Relaxed surfaces of Sc2Rh5TeB2 (P4/mbm)

Miller indices refer to the conventional cell with roughly a = 9.3 Å, c = 3.2 Å. A slab's termination, or an adsorbate's site, needn't be the most stable one. Unless it was free, the lattice is the bulk crystal's, which may come from another functional.

A (110) slab (16 B, 40 Rh, 16 Sc and 8 Te atoms), relaxed in r2SCAN:
80
Lattice="6.5205 0 0 0 13.1141 0 0 0 28.0141" pbc="T T F"
Te 0 0.035 7.377
Te 3.26 6.522 7.377
Rh 1.754 8.46 8.577
Rh 4.767 8.46 8.577
Rh 1.507 11.212 8.577
Rh 5.014 11.212 8.577
Sc 0 3.25 8.664
Sc 3.26 3.307 8.664
B 0 9.735 9.024
B 3.26 9.936 9.024
Rh 1.553 0.983 9.356
Rh 4.967 0.983 9.356
Rh 1.707 5.574 9.356
Rh 4.814 5.574 9.356
B 3.26 1.607 10.602
B 0 4.95 10.602
Sc 0 7.581 10.551
Sc 3.26 12.09 10.551
Rh 1.63 3.279 10.718
Rh 4.89 3.279 10.718
Sc 3.26 7.606 10.681
Sc 0 12.066 10.681
B 0 1.62 10.759
B 3.26 4.937 10.759
Rh 1.63 9.836 10.809
Rh 4.89 9.836 10.809
Rh 1.725 0.975 12.079
Rh 4.796 0.975 12.079
Rh 1.536 5.582 12.079
Rh 4.985 5.582 12.079
B 0 9.82 12.316
B 3.26 9.852 12.316
Sc 0 3.256 12.995
Sc 3.26 3.301 12.995
Rh 1.635 8.497 13.075
Rh 4.886 8.497 13.075
Rh 1.626 11.174 13.075
Rh 4.895 11.174 13.075
Te 0 0.037 13.944
Te 3.26 6.52 13.944
Te 0 6.594 14.07
Te 3.26 13.077 14.07
Rh 1.635 1.94 14.939
Rh 4.886 1.94 14.939
Rh 1.626 4.617 14.939
Rh 4.895 4.617 14.939
Sc 0 9.813 15.02
Sc 3.26 9.858 15.02
B 0 3.263 15.698
B 3.26 3.294 15.698
Rh 1.725 7.532 15.935
Rh 4.796 7.532 15.935
Rh 1.536 12.139 15.935
Rh 4.985 12.139 15.935
Rh 1.63 3.279 17.206
Rh 4.89 3.279 17.206
Sc 3.26 1.049 17.333
Sc 0 5.509 17.333
B 0 8.177 17.255
Rh 1.63 9.836 17.296
Rh 4.89 9.836 17.296
B 3.26 11.494 17.255
B 3.26 8.164 17.412
B 0 11.507 17.412
Sc 0 1.024 17.463
Sc 3.26 5.533 17.463
Rh 1.553 7.54 18.659
Rh 4.967 7.54 18.659
Rh 1.707 12.131 18.659
Rh 4.814 12.131 18.659
B 0 3.178 18.991
B 3.26 3.379 18.991
Rh 1.754 1.902 19.438
Rh 4.767 1.902 19.438
Rh 1.507 4.655 19.438
Rh 5.014 4.655 19.438
Sc 0 9.807 19.351
Sc 3.26 9.864 19.351
Te 0 6.592 20.637
Te 3.26 13.079 20.637

A (201) slab (16 B, 40 Rh, 16 Sc and 8 Te atoms), relaxed in r2SCAN:
80
Lattice="9.2731 0 0 0 11.3361 0 0 0 25.5677" pbc="T T F"
Te 4.732 7.877 7.376
Te 9.221 2.318 7.547
Rh 4.046 10.666 8.04
B 3.551 1.281 8.361
Sc 6.235 0.793 8.458
Sc 7.64 6.329 8.452
B 0.945 6.763 8.472
Rh 0.459 4.792 8.593
Rh 6.692 9.241 8.733
Rh 7.197 3.466 8.801
Rh 0.029 8.678 9.035
Rh 4.592 3.028 9.088
Sc 1.6 10.873 9.114
Sc 2.964 5.16 9.158
Rh 2.637 7.929 9.2
Rh 1.985 2.309 9.279
B 5.771 4.805 9.504
B 8.179 10.548 9.472
Rh 5.299 6.881 9.914
Rh 8.625 1.232 9.953
Te 4.633 9.5 10.215
Rh 3.973 0.76 10.426
Rh 0.698 6.569 10.554
B 3.411 2.967 10.789
B 1.185 8.657 10.787
Sc 6.368 2.569 11.077
Rh 7.235 5.38 11.086
Sc 7.63 8.212 11.052
Rh 6.678 11.025 11.124
Rh 4.639 4.802 11.478
Rh 0.021 10.459 11.488
Sc 1.532 1.375 11.788
Sc 3.087 7.003 11.817
Rh 2.05 4.211 11.864
Rh 2.604 9.87 11.891
B 8.168 0.969 12.107
B 5.78 6.571 12.1
Rh 8.604 3.006 12.735
Te 9.251 5.477 12.68
Rh 5.311 8.681 12.655
Rh 3.967 2.578 12.833
Te 4.615 0.107 12.888
Rh 0.674 8.238 12.913
B 3.532 4.614 13.461
B 1.144 10.349 13.467
Rh 6.686 1.373 13.704
Rh 7.24 7.049 13.677
Sc 6.168 4.208 13.78
Sc 7.723 9.916 13.751
Rh 0.002 0.782 14.09
Rh 4.657 6.461 14.08
Rh 2.042 5.895 14.444
Rh 2.598 0.203 14.482
Sc 1.731 3.014 14.49
Sc 2.994 8.708 14.516
B 8.048 2.617 14.779
B 5.822 8.262 14.781
Rh 5.335 10.351 15.014
Rh 8.61 4.824 15.141
Te 9.269 7.42 15.353
Rh 3.988 4.351 15.615
Rh 0.662 10.039 15.653
B 1.134 0.779 16.063
B 3.543 6.372 16.095
Rh 6.621 3.275 16.289
Sc 7.6 0.423 16.41
Rh 7.273 8.991 16.368
Rh 9.228 2.555 16.48
Sc 6.236 6.047 16.454
Rh 4.666 8.242 16.532
Rh 2.561 2.118 16.767
Rh 2.055 7.679 16.835
Rh 5.096 0.792 16.975
Sc 1.599 4.791 17.109
B 5.582 10.157 17.095
Sc 3.003 10.591 17.116
B 8.187 4.302 17.207
Rh 8.683 6.254 17.528
Te 4.584 3.266 18.021
Te 0.096 9.043 18.192

A (201) slab (16 B, 40 Rh, 16 Sc and 8 Te atoms), relaxed in r2SCAN with the first 28 atoms held:
80
Lattice="9.2731 0 0 0 11.3361 0 0 0 25.0652" pbc="T T F"
Rh 4.637 4.688 10.802
Rh 0 10.356 10.802
Sc 1.605 1.271 11.212
Rh 2.064 4.135 11.191
Sc 3.032 6.939 11.212
Rh 2.573 9.803 11.191
B 8.145 0.881 11.486
B 5.765 6.549 11.486
Rh 8.597 3 11.989
Rh 5.313 8.668 11.989
Te 0 5.626 12.135
Te 4.637 11.294 12.135
Rh 3.96 2.584 12.281
Rh 0.676 8.252 12.281
B 3.508 4.703 12.784
B 1.128 10.371 12.784
Rh 6.7 1.449 13.079
Sc 6.242 4.313 13.058
Rh 7.209 7.117 13.079
Sc 7.668 9.981 13.058
Rh 0 0.895 13.468
Rh 4.637 6.563 13.468
Rh 2.573 0.342 13.858
Sc 1.605 3.146 13.879
Rh 2.064 6.01 13.858
Sc 3.032 8.814 13.879
B 8.145 2.756 14.153
B 5.765 8.424 14.153
Te 0.139 2.741 7.27
Te 4.497 8.409 7.27
Sc 6.319 0.535 7.94
Sc 7.591 6.203 7.94
Rh 7.161 3.487 8.227
Rh 6.749 9.155 8.227
B 3.783 0.806 8.583
Rh 4.639 2.737 8.555
Sc 2.967 4.944 8.641
B 0.853 6.474 8.583
Rh 9.271 8.405 8.555
Sc 1.67 10.612 8.641
Rh 2.105 2.009 8.831
Rh 2.531 7.677 8.831
B 5.696 4.791 8.891
B 8.213 10.459 8.891
Rh 0.302 4.656 9.153
Rh 4.335 10.324 9.153
Rh 8.614 1.156 9.32
Rh 5.296 6.824 9.32
B 3.493 2.859 10.248
B 1.143 8.527 10.248
Sc 6.321 2.437 10.487
Rh 7.231 5.239 10.519
Sc 7.588 8.105 10.487
Rh 6.679 10.907 10.519
Rh 8.606 4.882 14.558
Rh 5.304 10.55 14.558
Te 4.622 1.823 14.817
Te 0.014 7.491 14.817
Rh 3.981 4.389 14.884
Rh 0.656 10.057 14.884
B 1.158 0.856 15.384
B 3.479 6.524 15.384
Rh 6.626 3.362 15.677
Rh 7.284 9.03 15.677
Sc 7.689 0.417 15.864
Sc 6.22 6.086 15.864
Rh 9.227 2.695 15.99
Rh 4.683 8.364 15.99
Rh 2.58 2.295 16.35
Rh 2.056 7.963 16.35
Sc 1.647 4.892 16.58
Sc 2.99 10.56 16.58
B 8.234 4.408 16.667
B 5.675 10.076 16.667
Rh 5.244 0.665 16.987
Rh 8.666 6.333 16.987
Rh 0.729 0.424 17.286
Rh 3.908 6.092 17.286
Te 4.599 3.563 17.675
Te 0.038 9.231 17.675

A (211) slab (20 B, 50 Rh, 20 Sc and 10 Te atoms), relaxed in r2SCAN with the first 32 atoms held:
100
Lattice="9.8295 0 0 -2.1627 11.1279 0 0 0 27.4497" pbc="T T F"
Rh 4.699 0.479 11.537
Rh 4.098 6.136 11.678
Rh 6.683 7.795 11.668
Sc 3.99 9.033 11.784
B 2.194 7.098 12.311
B 6.568 9.931 12.276
Te 2.211 0.387 12.622
Rh 7.126 0.387 12.622
Rh 1.033 2.833 12.576
Rh 1.228 9.069 12.669
B 0.066 4.804 12.934
B 5.521 1.97 12.968
Sc 8.1 2.869 13.46
Rh 5.407 4.107 13.576
Rh 7.992 5.765 13.567
Rh 9.553 0.295 13.707
Rh 0.589 6.801 13.904
Te 5.504 6.801 13.904
Sc -1.465 8.694 13.855
Sc 2.644 4.908 13.953
Rh 3.618 2.179 14.1
Rh 3.017 7.836 14.241
Rh 5.602 9.495 14.232
Sc 2.909 10.733 14.347
B 7.65 0.504 14.839
B 1.113 8.798 14.874
Rh -0.049 4.533 15.139
Te 1.13 2.087 15.185
Rh 6.045 2.087 15.185
Rh 0.146 10.769 15.232
B 4.44 3.67 15.532
B -1.016 6.504 15.497
Te 2.081 8.276 7.255
Rh 6.867 8.559 7.841
Rh 0.863 11.029 7.769
Rh 3.168 5.933 7.863
B 2.082 1.667 8.015
Te 7.596 3.526 8.086
B 5.45 9.989 8.085
Sc -1.733 10.754 8.362
Rh 7.576 0.888 8.655
Rh 0.143 2.405 8.662
Sc 0.634 5.426 8.703
Rh -0.219 8.035 8.738
Sc 4.762 1.651 8.768
Rh 2.617 3.49 8.917
Sc 4.966 7.374 9.123
Rh 3.573 9.949 9.054
Rh 7.689 6.128 9.221
Rh 5.126 4.41 9.26
B 7.647 8.218 9.717
B 3.282 5.441 9.807
Te 1.101 9.832 10.038
Rh 2.087 1.153 10.12
Rh 2.282 7.457 10.166
Rh 6.038 9.881 10.177
B 6.574 0.334 10.407
B 1.091 3.19 10.384
Sc 9.172 1.203 10.936
Rh 6.501 2.425 11.027
Rh 9.031 4.068 11.014
Rh -1.325 9.722 11.152
Te 6.594 5.068 11.299
Sc -0.414 7.007 11.255
Sc 3.739 3.236 11.365
Rh 1.633 5.152 11.353
Sc 7.103 4.572 16.023
Rh 4.378 5.826 16.086
Rh 6.925 7.436 16.136
Rh 8.51 1.993 16.203
Rh -0.419 8.404 16.429
Te 4.448 8.538 16.434
Sc 7.312 10.367 16.383
Sc 1.581 6.531 16.481
Rh 2.513 3.877 16.57
Rh 6.669 0.048 16.8
Sc 3.899 1.333 16.809
Rh 2.019 9.539 16.768
B 6.629 2.129 17.303
B 0.132 10.435 17.327
Rh 4.941 3.789 17.657
Rh -1.12 6.175 17.777
B 3.475 5.386 18.065
B 7.799 8.099 18.076
Rh 0.445 2.853 18.178
Rh 3.428 7.465 18.485
Rh 5.948 9.072 18.453
Rh 7.484 3.624 18.589
Sc 5.962 6.243 18.574
Rh -1.405 10.176 18.661
B 1.25 1.149 18.841
Rh 1.562 5.577 18.822
Sc 8.417 0.896 18.859
Sc 0.664 8.285 18.925
Rh 3.12 0.283 18.981
Rh 5.545 1.572 19.058
Sc 2.91 3.152 19.283
B 5.768 3.466 19.546
Te 3.554 10.038 19.5
Te -0.495 4.707 20.016

A (311) slab (20 B, 50 Rh, 20 Sc and 10 Te atoms), relaxed in r2SCAN:
100
Lattice="9.8295 0 0 -3.244 13.0816 0 0 0 25.8174" pbc="T T F"
Te 6.391 6.549 7.998
Te 0.724 13.021 7.991
Rh 1.884 3.12 8.062
B 0.924 4.85 8.131
Rh -1.314 11.35 8.116
Sc -0.553 8.537 8.301
Sc 4.04 10.449 8.359
Rh 6.543 9.38 8.517
B 6.535 11.501 8.625
B 6.653 1.877 8.73
Rh -0.99 5.577 8.704
Rh 8.01 0.291 8.751
Rh 1.441 6.807 8.795
Sc 9.144 2.732 8.854
Rh 6.546 3.985 8.918
Sc 3.65 4.871 8.878
Rh 3.995 7.769 8.874
B 2.138 8.798 9.058
Rh 1.218 10.706 9.131
Rh 4.708 2.046 9.668
Rh 0.7 0.116 9.815
Rh 1.026 4.57 10.279
B -0.018 6.619 10.294
Sc 2.82 12.698 10.311
Te 2.19 2.116 10.435
Sc -1.573 10.524 10.42
Rh 5.442 11.343 10.478
B 8.641 0.508 10.727
B 5.514 3.816 10.722
Rh 7.921 7.589 10.72
Rh 7.146 2.225 10.825
Te 5.515 8.644 10.75
Rh 0.516 8.75 10.823
Rh 5.437 5.986 10.903
Rh 3.01 9.771 10.914
Rh 0.112 12.818 11.148
Sc 8.125 4.747 11.165
Sc 2.624 6.867 11.172
B 1.107 10.86 11.266
Rh -0.181 2.2 11.738
Rh 3.62 4.143 11.705
Sc 5.043 1.721 12.497
Rh -0.045 6.691 12.482
B -1.008 8.671 12.474
Sc -2.562 12.694 12.468
Rh 7.762 0.532 12.751
Rh 6.896 9.705 12.848
Te 1.13 4.306 12.909
Rh 6.045 4.306 12.909
B 4.402 5.882 12.856
Rh -0.492 10.847 12.909
Te 4.423 10.847 12.909
B 7.688 2.73 12.961
Rh 1.95 11.989 12.969
Rh 4.327 8.08 13.067
Rh 2.305 1.922 13.335
Sc 7.047 6.891 13.321
Sc 1.578 9 13.35
B 0.024 13.023 13.343
Rh 8.47 4.469 14.112
Rh 2.441 6.413 14.079
Sc -0.364 1.746 14.646
B -2.091 10.835 14.551
Sc 3.965 3.866 14.653
Rh -1.096 8.876 14.67
Rh 6.653 2.626 14.914
Rh 5.836 11.923 14.904
Rh 4.943 6.387 14.993
Rh -1.5 12.945 14.994
Rh 4.168 1.023 15.097
B 6.576 4.797 15.095
B 3.448 8.105 15.09
Te 3.33 13.05 15.067
Rh 3.404 10.351 15.339
Te 0.07 6.497 15.383
Sc 0.589 11.171 15.398
B 2.278 1.994 15.524
Rh 1.234 4.042 15.539
Sc 6.025 8.996 15.507
Rh 1.56 8.497 16.003
Rh 7.381 6.566 16.149
Rh -2.202 10.988 16.687
B -3.122 12.896 16.76
Rh 8.094 0.844 16.943
Sc 8.439 3.741 16.939
Rh 5.544 4.628 16.9
Rh 0.819 1.805 17.023
Sc 2.945 5.88 16.963
Rh 3.25 3.036 17.114
B 5.436 6.736 17.087
Rh 4.079 8.322 17.067
B 2.311 10.193 17.192
Rh 2.302 12.314 17.3
Sc 2.813 0.076 17.517
Sc 4.805 11.245 17.458
B 1.336 3.763 17.686
Rh 0.33 10.344 17.701
Te 5.698 2.064 17.819
Rh 0.376 5.492 17.755
Te -1.708 8.673 17.826

A (221) slab (20 B, 50 Rh, 20 Sc and 10 Te atoms), relaxed in r2SCAN with the first 34 atoms held:
100
Lattice="11.3361 0 0 3.7505 10.6977 0 0 0 26.4589" pbc="T T F"
Rh 4.543 2.019 11.128
Rh 10.952 8.968 11.128
Rh 6.835 7.222 11.382
Rh 5.284 9.41 11.382
Sc 8.148 9.797 11.629
B 4.716 7.363 12.043
Rh 6.648 0.695 12.074
B 12.331 4.724 12.105
Rh 2.855 6.044 12.074
Sc 8.898 2.291 12.518
Rh 11.763 2.678 12.765
Rh 10.211 4.865 12.765
Rh 6.095 3.119 13.019
Rh 12.503 10.068 13.019
Te 0.042 0.03 13.229
B 4.787 1.331 13.229
Sc 3.23 3.527 13.229
Te 7.586 5.379 13.229
Sc 11.941 7.23 13.229
B 10.384 9.426 13.229
Rh 2.668 0.689 13.44
Rh 9.077 7.639 13.44
Rh 4.96 5.892 13.694
Rh 3.408 8.08 13.694
Sc 6.273 8.467 13.941
B 10.456 3.395 14.416
Rh 12.316 4.714 14.385
B 2.84 6.033 14.354
Rh 8.523 10.063 14.385
Sc 7.023 0.961 14.83
Rh 9.887 1.348 15.077
Rh 8.336 3.536 15.077
Rh 4.219 1.789 15.331
Rh 10.628 8.739 15.331
B 4.476 7.193 7.753
Rh 6.144 8.376 7.755
Te 3.894 2.538 8.044
Te 11.227 8.184 8.044
Sc 12.594 4.911 8.11
Rh 4.086 5.199 8.366
Rh 13.801 7.485 8.366
Rh 0.843 2.025 8.614
Rh 9.733 5.474 8.614
Sc 6.965 6.084 8.629
Sc 4.253 9.908 8.629
B 10.256 1.304 8.782
B 8.416 3.898 8.782
Rh 6.272 3.392 8.962
Rh 12.819 10.145 8.962
Rh 3.375 0.044 9.2
Rh 8.702 8.52 9.2
Sc 6.191 0.371 9.275
B 6.621 8.714 9.739
Rh 8.41 1.944 9.832
B 2.833 6.028 9.847
Rh 4.683 7.34 9.877
Sc 10.653 3.534 10.117
Rh 2.29 3.975 10.465
Rh 12.052 6.195 10.465
Rh 10.593 0.671 10.803
Rh 7.93 4.426 10.803
B 8.466 0.001 10.922
Te 1.932 1.387 10.866
B 6.594 2.64 10.922
Sc 5.091 4.838 10.94
Te 9.492 6.713 10.866
Sc 13.793 8.553 10.94
B 2.917 0.047 15.542
Sc 1.351 2.181 15.489
Te 5.67 4.014 15.517
Sc 10.048 5.902 15.489
B 8.553 8.086 15.542
Te 13.208 9.372 15.517
Rh 7.202 6.268 15.718
Rh 4.505 10.072 15.718
Rh 3.145 4.58 15.956
Rh 12.906 6.801 15.956
Sc 4.514 7.22 16.242
B 12.415 4.784 16.601
Rh 6.819 8.855 16.59
Rh 10.435 3.38 16.681
B 8.604 2.082 16.782
Rh 8.127 0.07 17.214
Rh 6.547 2.297 17.214
Sc 8.971 10.381 17.17
Rh 2.334 0.629 17.493
Rh 8.909 7.343 17.493
Sc 10.814 0.881 17.819
Sc 8.202 4.565 17.819
Rh 5.486 5.043 17.833
B 6.78 6.793 17.784
Rh 14.118 8.857 17.833
B 4.861 9.499 17.784
Rh 1.5 3.294 18.016
Rh 11.148 5.674 18.016
Sc 2.787 5.996 18.382
Te 4.077 2.522 18.45
Te 11.272 8.361 18.45
B 11.01 3.788 18.611
Rh 5.171 7.686 18.639
